Relaxed crystal structures

ZnBeS2 (R3m), relaxed in r2SCANh:
{"group": "R3m", "cell": {"a": 3.628, "c": 17.87}, "sites": [["Zn", "3a", 0, 0, 0], ["Be", "3a", 0, 0, 0.4993], ["S", "3a", 0, 0, 0.1297], ["S", "3a", 0, 0, 0.6161]]}

CuZn6Be6InS14 (R3), relaxed in r2SCANh:
{"group": "R3", "cell": {"a": 9.709, "c": 18.033}, "sites": [["Cu", "3a", 0, 0, 0.0017], ["Zn", "9b", 0.1367, 0.42, -0.0078], ["Zn", "9b", 0.415, 0.2792, 0.0009], ["In", "3a", 0, 0, 0.4974], ["Be", "9b", 0.1468, 0.4375, 0.4995], ["Be", "9b", 0.4414, 0.294, 0.4994], ["S", "3a", 0, 0, 0.1286], ["S", "9b", 0.1215, 0.4009, 0.1232], ["S", "9b", 0.4271, 0.2878, 0.1296], ["S", "3a", 0, 0, 0.6322], ["S", "9b", 0.1497, 0.4336, 0.6134], ["S", "9b", 0.4285, 0.285, 0.6157]]}

TlCuZn6Be6S14 (R3), relaxed in r2SCANh:
{"group": "R3", "cell": {"a": 9.725, "c": 18.058}, "sites": [["Cu", "3a", 0, 0, 0.0013], ["Zn", "9b", 0.1363, 0.4194, -0.0082], ["Zn", "9b", 0.4141, 0.2791, 0.001], ["Tl", "3a", 0, 0, 0.4975], ["Be", "9b", 0.1464, 0.438, 0.4992], ["Be", "9b", 0.4419, 0.294, 0.4994], ["S", "3a", 0, 0, 0.1283], ["S", "9b", 0.1171, 0.3952, 0.1223], ["S", "9b", 0.4268, 0.2885, 0.1297], ["S", "3a", 0, 0, 0.6352], ["S", "9b", 0.1499, 0.4336, 0.613], ["S", "9b", 0.4287, 0.2849, 0.6157]]}

TlZn7Be6PS13 (R3), relaxed in r2SCANh:
{"group": "R3", "cell": {"a": 9.763, "c": 18.122}, "sites": [["Zn", "3a", 0, 0, 0.002], ["Zn", "9b", 0.1389, 0.4229, -0.0086], ["Zn", "9b", 0.4173, 0.2812, 0.001], ["Tl", "3a", 0, 0, 0.494], ["Be", "9b", 0.1464, 0.4392, 0.4962], ["Be", "9b", 0.442, 0.2945, 0.4981], ["P", "3a", 0, 0, 0.1281], ["S", "9b", 0.1166, 0.396, 0.1212], ["S", "9b", 0.4302, 0.2911, 0.1289], ["S", "3a", 0, 0, 0.6324], ["S", "9b", 0.1468, 0.4303, 0.611], ["S", "9b", 0.4267, 0.2847, 0.6153]]}

CuZn6Be6GeS14 (R3), relaxed in r2SCANh:
{"group": "R3", "cell": {"a": 9.748, "c": 35.593}, "sites": [["Cu", "3a", 0, 0, 0.0012], ["Zn", "9b", 0.8592, 0.5738, -0.0045], ["Zn", "9b", 0.5765, 0.7221, -0.0035], ["Ge", "3a", 0, 0, 0.2375], ["Be", "9b", 0.8604, 0.5591, 0.2499], ["Be", "9b", 0.5577, 0.7094, 0.2488], ["S", "3a", 0, 0, 0.065], ["S", "9b", 0.8596, 0.5755, 0.0631], ["S", "9b", 0.5722, 0.721, 0.0632], ["S", "3a", 0, 0, 0.306], ["S", "9b", 0.8534, 0.5633, 0.3081], ["S", "9b", 0.5729, 0.7142, 0.3079], ["Cu", "3a", 0, 0, 0.5003], ["Zn", "9b", 0.8677, 0.584, 0.4986], ["Zn", "9b", 0.5863, 0.719, 0.5006], ["Ge", "3a", 0, 0, 0.7491], ["Be", "9b", 0.8417, 0.5605, 0.7498], ["Be", "9b", 0.5531, 0.693, 0.7511], ["S", "3a", 0, 0, 0.5642], ["S", "9b", 0.8958, 0.6195, 0.563], ["S", "9b", 0.5671, 0.7028, 0.5648], ["S", "3a", 0, 0, 0.8113], ["S", "9b", 0.8491, 0.5675, 0.8066], ["S", "9b", 0.5679, 0.7126, 0.8089]]}

CuZn6Be6SnS14 (R3), relaxed in r2SCANh:
{"group": "R3", "cell": {"a": 9.797, "c": 35.722}, "sites": [["Cu", "3a", 0, 0, 0.0009], ["Zn", "9b", 0.8614, 0.5773, -0.0056], ["Zn", "9b", 0.5762, 0.7213, -0.0035], ["Sn", "3a", 0, 0, 0.2334], ["Be", "9b", 0.8602, 0.5568, 0.2496], ["Be", "9b", 0.5556, 0.7089, 0.249], ["S", "3a", 0, 0, 0.0647], ["S", "9b", 0.8721, 0.5927, 0.0618], ["S", "9b", 0.5718, 0.7174, 0.063], ["S", "3a", 0, 0, 0.307], ["S", "9b", 0.8512, 0.5633, 0.3075], ["S", "9b", 0.5721, 0.7146, 0.3079], ["Cu", "3a", 0, 0, 0.4999], ["Zn", "9b", 0.8692, 0.5855, 0.4977], ["Zn", "9b", 0.5893, 0.7196, 0.501], ["Sn", "3a", 0, 0, 0.7489], ["Be", "9b", 0.8436, 0.5576, 0.7492], ["Be", "9b", 0.5532, 0.6955, 0.7505], ["S", "3a", 0, 0, 0.564], ["S", "9b", 0.905, 0.6308, 0.5621], ["S", "9b", 0.5679, 0.7008, 0.565], ["S", "3a", 0, 0, 0.8156], ["S", "9b", 0.8482, 0.5675, 0.8059], ["S", "9b", 0.5679, 0.7124, 0.8086]]}

CuZn6Be6SnS14 (P1), relaxed in r2SCANh:
{"group": "P1", "cell": {"a": 9.779, "b": 9.782, "c": 13.182, "alpha": 89.89, "beta": 68.19, "gamma": 119.84}, "sites": [["Zn", "1a", 0.998, 0.999, 0.003], ["Cu", "1a", 0.8557, 0.5774, 1.0042], ["Zn", "1a", 0.4351, 0.2966, 0.9921], ["Zn", "1a", 0.7243, 0.1533, 0.9926], ["Zn", "1a", 0.5745, 0.7173, 0.9977], ["Zn", "1a", 0.2808, 0.8607, 0.9976], ["Zn", "1a", 0.1414, 0.4322, 0.997], ["Sn", "1a", 0.5276, 0.769, 0.7082], ["Be", "1a", 0.3576, 0.3092, 0.7547], ["Be", "1a", 0.9405, 0.0515, 0.755], ["Be", "1a", 0.1851, 0.8884, 0.7574], ["Be", "1a", 0.0538, 0.4611, 0.7583], ["Be", "1a", 0.7896, 0.6086, 0.7579], ["Be", "1a", 0.6471, 0.1942, 0.7554], ["S", "1a", 0.8651, 0.9373, 0.2012], ["S", "1a", 0.7467, 0.5367, 0.1937], ["S", "1a", 0.2795, 0.2211, 0.1945], ["S", "1a", 0.5909, 0.069, 0.1945], ["S", "1a", 0.4397, 0.6532, 0.1971], ["S", "1a", 0.1521, 0.7937, 0.1971], ["S", "1a", 0.0127, 0.3677, 0.1971], ["S", "1a", 0.3808, 0.695, 0.9287], ["S", "1a", 0.2339, 0.2618, 0.931], ["S", "1a", 0.8094, 0.9801, 0.9316], ["S", "1a", 0.0887, 0.8339, 0.9311], ["S", "1a", 0.9491, 0.4126, 0.9322], ["S", "1a", 0.6686, 0.5513, 0.9325], ["S", "1a", 0.522, 0.1221, 0.932], ["Zn", "1a", -0.0004, 0.5073, 0.5058], ["Zn", "1a", 0.8656, 0.0816, 0.5014], ["Zn", "1a", 0.4128, 0.7877, 0.501], ["Zn", "1a", 0.7176, 0.6416, 0.5021], ["Zn", "1a", 0.5727, 0.2156, 0.5113], ["Zn", "1a", 0.2787, 0.3666, 0.5112], ["Cu", "1a", 0.1222, 0.9177, 0.5138], ["Sn", "1a", 0.4991, 0.2578, 0.2582], ["Be", "1a", 0.3391, 0.8073, 0.2564], ["Be", "1a", 0.9358, 0.5408, 0.2537], ["Be", "1a", 0.2106, 0.4072, 0.2539], ["Be", "1a", 0.0494, 0.9484, 0.2616], ["Be", "1a", 0.7935, 0.1111, 0.2587], ["Be", "1a", 0.6359, 0.6896, 0.259], ["S", "1a", 0.8662, 0.4387, 0.7012], ["S", "1a", 0.7772, 0.0719, 0.6941], ["S", "1a", 0.2392, 0.7125, 0.6945], ["S", "1a", 0.5958, 0.5351, 0.6949], ["S", "1a", 0.4321, 0.1364, 0.7037], ["S", "1a", 0.1641, 0.3022, 0.7037], ["S", "1a", -0.0034, 0.8689, 0.7035], ["S", "1a", 0.356, 0.1781, 0.4574], ["S", "1a", 0.2315, 0.769, 0.4261], ["S", "1a", 0.8114, 0.4751, 0.4269], ["S", "1a", 0.1018, 0.3443, 0.4268], ["S", "1a", 0.9485, 0.9061, 0.4329], ["S", "1a", 0.6643, 0.0487, 0.4331], ["S", "1a", 0.5219, 0.6249, 0.4337]]}

TlZn6Be6AuS14 (R3), relaxed in r2SCANh:
{"group": "R3", "cell": {"a": 9.75, "c": 18.278}, "sites": [["Au", "3a", 0, 0, 0.0116], ["Zn", "9b", 0.1373, 0.4207, -0.0083], ["Zn", "9b", 0.4144, 0.2788, 0.0019], ["Tl", "3a", 0, 0, 0.4988], ["Be", "9b", 0.1446, 0.4358, 0.4972], ["Be", "9b", 0.4383, 0.2937, 0.5019], ["S", "3a", 0, 0, 0.14], ["S", "9b", 0.1194, 0.3956, 0.1211], ["S", "9b", 0.4266, 0.2878, 0.1293], ["S", "3a", 0, 0, 0.6353], ["S", "9b", 0.1407, 0.4216, 0.6088], ["S", "9b", 0.4269, 0.2856, 0.6169]]}

TlCuZn6Be6S14 (R3), relaxed in r2SCAN:
{"group": "R3", "cell": {"a": 9.713, "c": 18.117}, "sites": [["Tl", "3a", 0, 0, -0.0005], ["Zn", "9b", 0.1442, 0.4327, -0.0003], ["Zn", "9b", 0.4369, 0.2931, 0.0014], ["Cu", "3a", 0, 0, 0.4922], ["Be", "9b", 0.137, 0.4275, 0.4941], ["Be", "9b", 0.4229, 0.2825, 0.5001], ["S", "3a", 0, 0, 0.138], ["S", "9b", 0.1313, 0.412, 0.1258], ["S", "9b", 0.429, 0.2902, 0.1296], ["S", "3a", 0, 0, 0.6192], ["S", "9b", 0.1297, 0.4094, 0.6108], ["S", "9b", 0.4284, 0.2881, 0.6164]]}

TlCuZn7Be7S16 (R3m), relaxed in r2SCAN:
{"group": "R3m", "cell": {"a": 7.349, "c": 36.074}, "sites": [["Cu", "3a", 0, 0, 0.0012], ["Zn", "9b", 0.5115, 0.4885, 0.0008], ["Zn", "3a", 0, 0, 0.4997], ["Zn", "9b", 0.4994, 0.5006, 0.4966], ["Tl", "3a", 0, 0, 0.2526], ["Be", "9b", 0.4981, 0.5019, 0.2512], ["Be", "3a", 0, 0, 0.7489], ["Be", "9b", 0.4965, 0.5035, 0.7485], ["S", "3a", 0, 0, 0.0645], ["S", "9b", 0.5019, 0.4981, 0.0653], ["S", "3a", 0, 0, 0.5645], ["S", "9b", 0.4817, 0.5183, 0.5616], ["S", "3a", 0, 0, 0.3205], ["S", "9b", 0.5039, 0.4961, 0.3079], ["S", "3a", 0, 0, 0.8067], ["S", "9b", 0.501, 0.499, 0.8078]]}

CuZn7Be7InS16 (R3m), relaxed in r2SCAN:
{"group": "R3m", "cell": {"a": 7.338, "c": 36.02}, "sites": [["Cu", "3a", 0, 0, 0.0012], ["Zn", "9b", 0.5104, 0.4896, 0.0006], ["Zn", "3a", 0, 0, 0.4997], ["Zn", "9b", 0.4995, 0.5005, 0.4967], ["In", "3a", 0, 0, 0.2517], ["Be", "9b", 0.4977, 0.5023, 0.2513], ["Be", "3a", 0, 0, 0.7488], ["Be", "9b", 0.4966, 0.5034, 0.7484], ["S", "3a", 0, 0, 0.0645], ["S", "9b", 0.5016, 0.4984, 0.0652], ["S", "3a", 0, 0, 0.5645], ["S", "9b", 0.4847, 0.5153, 0.562], ["S", "3a", 0, 0, 0.3183], ["S", "9b", 0.5038, 0.4962, 0.308], ["S", "3a", 0, 0, 0.8068], ["S", "9b", 0.501, 0.499, 0.8077]]}

CuZn6Be8InS16 (R3m), relaxed in r2SCAN:
{"group": "R3m", "cell": {"a": 7.287, "c": 35.924}, "sites": [["Cu", "3a", 0, 0, 0.0012], ["Zn", "9b", 0.5026, 0.4974, -0.0019], ["In", "3a", 0, 0, 0.501], ["Zn", "9b", 0.4973, 0.5027, 0.5013], ["Be", "3a", 0, 0, 0.2509], ["Be", "9b", 0.5037, 0.4963, 0.2525], ["Be", "3a", 0, 0, 0.748], ["Be", "9b", 0.4975, 0.5025, 0.7463], ["S", "3a", 0, 0, 0.0639], ["S", "9b", 0.5002, 0.4998, 0.0639], ["S", "3a", 0, 0, 0.5687], ["S", "9b", 0.4999, 0.5001, 0.5652], ["S", "3a", 0, 0, 0.3082], ["S", "9b", 0.504, 0.496, 0.3089], ["S", "3a", 0, 0, 0.8077], ["S", "9b", 0.492, 0.508, 0.8065]]}

TlCuZn7Be7S16 (Cm), relaxed in r2SCAN:
{"group": "Cm", "cell": {"a": 14.723, "b": 7.355, "c": 12.725, "beta": 125.29}, "sites": [["Zn", "2a", -0.01, 0, -0.002], ["Zn", "2a", 0.0043, 0.5, -0.0029], ["Zn", "4b", 0.0034, 0.2408, 0.2629], ["Zn", "2a", -0.0035, 0, 0.4959], ["Cu", "2a", 0.0036, 0.5, 0.5023], ["Zn", "4b", -0.0121, 0.2569, 0.7393], ["Tl", "2a", 0.2474, 0, 1.0019], ["Be", "2a", 0.2484, 0.5, 1.0017], ["Be", "4b", 0.2528, 0.2565, 0.2619], ["Be", "2a", 0.2513, 0, 0.5032], ["Be", "2a", 0.2497, 0.5, 0.5041], ["Be", "4b", 0.2476, 0.2573, 0.7388], ["S", "2a", 0.1845, 0, 0.1497], ["S", "2a", 0.1963, 0.5, 0.1314], ["S", "4b", 0.1963, 0.2506, 0.3863], ["S", "2a", 0.1929, 0, 0.6289], ["S", "2a", 0.1934, 0.5, 0.6255], ["S", "4b", 0.1843, 0.2804, 0.8618], ["S", "2a", 0.4546, 0, 0.1383], ["S", "2a", 0.4216, 0.5, 0.1188], ["S", "4b", 0.424, 0.2453, 0.3704], ["S", "2a", 0.4215, 0, 0.6092], ["S", "2a", 0.4253, 0.5, 0.6173], ["S", "4b", 0.4236, 0.2498, 0.8669]]}

TlAgZn7Be7S16 (Cm), relaxed in r2SCANh:
{"group": "Cm", "cell": {"a": 14.85, "b": 7.381, "c": 12.771, "beta": 125.15}, "sites": [["Zn", "2a", -0.01, 0, -0.002], ["Zn", "2a", 0.0045, 0.5, -0.002], ["Zn", "4b", 0.0027, 0.2406, 0.2603], ["Zn", "2a", -0.0034, 0, 0.4948], ["Ag", "2a", 0.0135, 0.5, 0.5114], ["Zn", "4b", -0.0111, 0.2544, 0.741], ["Tl", "2a", 0.2471, 0, 0.0017], ["Be", "2a", 0.2483, 0.5, 0.0008], ["Be", "4b", 0.2495, 0.2588, 0.2582], ["Be", "2a", 0.2479, 0, 0.5026], ["Be", "2a", 0.2536, 0.5, 0.5043], ["Be", "4b", 0.2524, 0.255, 0.7426], ["S", "2a", 0.1834, 0, 0.1475], ["S", "2a", 0.1935, 0.5, 0.1281], ["S", "4b", 0.195, 0.2512, 0.385], ["S", "2a", 0.1917, 0, 0.629], ["S", "2a", 0.2119, 0.5, 0.6372], ["S", "4b", 0.1849, 0.2794, 0.8618], ["S", "2a", 0.4521, 0, 0.1363], ["S", "2a", 0.4205, 0.5, 0.1164], ["S", "4b", 0.4176, 0.2564, 0.3607], ["S", "2a", 0.4152, 0, 0.6158], ["S", "2a", 0.4278, 0.5, 0.6168], ["S", "4b", 0.4259, 0.2488, 0.8696]]}

TlAgZn7Be7S16 (P1), relaxed in r2SCANh:
{"group": "P1", "cell": {"a": 7.425, "b": 8.186, "c": 11.027, "alpha": 81.52, "beta": 70.37, "gamma": 64.06}, "sites": [["Tl", "1a", 0.0001, 0.0001, 0.0001], ["Ag", "1a", 0.7462, 0.7536, 0.2585], ["Zn", "1a", 0.0039, 0.2649, 0.2521], ["Zn", "1a", 0.4736, 0.2735, 0.2527], ["Zn", "1a", 0.4915, 0.5193, 0.4992], ["Zn", "1a", 0.7349, 0.2706, 0.7438], ["Zn", "1a", 0.7367, 0.5266, 0.0007], ["Zn", "1a", 0.7474, 0.9973, 0.4997], ["Zn", "1a", 0.9966, 0.7512, 0.7437], ["Be", "1a", 0.0047, 0.5061, 0.5043], ["Be", "1a", 0.2357, 0.0115, 0.5054], ["Be", "1a", 0.2457, 0.7539, 0.2616], ["Be", "1a", 0.2499, 0.254, 0.7448], ["Be", "1a", 0.2568, 0.4963, 0.9944], ["Be", "1a", 0.4879, 0.0166, 0.9883], ["Be", "1a", 0.5013, 0.7645, 0.7423], ["S", "1a", 0.1703, 0.26, 0.3977], ["S", "1a", 0.1847, 0.485, 0.6262], ["S", "1a", 0.216, 0.9908, 0.1345], ["S", "1a", 0.2259, 0.7201, 0.8603], ["S", "1a", 0.3918, 0.7825, 0.3846], ["S", "1a", 0.411, 0.5287, 0.1227], ["S", "1a", 0.4149, 0.0076, 0.6312], ["S", "1a", 0.4182, 0.2572, 0.8727], ["S", "1a", 0.6398, 0.0269, 0.1126], ["S", "1a", 0.6574, 0.7839, 0.8684], ["S", "1a", 0.685, 0.2582, 0.3709], ["S", "1a", 0.6913, 0.5339, 0.6206], ["S", "1a", 0.9447, 0.0126, 0.6216], ["S", "1a", 0.9458, 0.277, 0.8578], ["S", "1a", 0.971, 0.4962, 0.1042], ["S", "1a", 0.972, 0.7343, 0.3837]]}
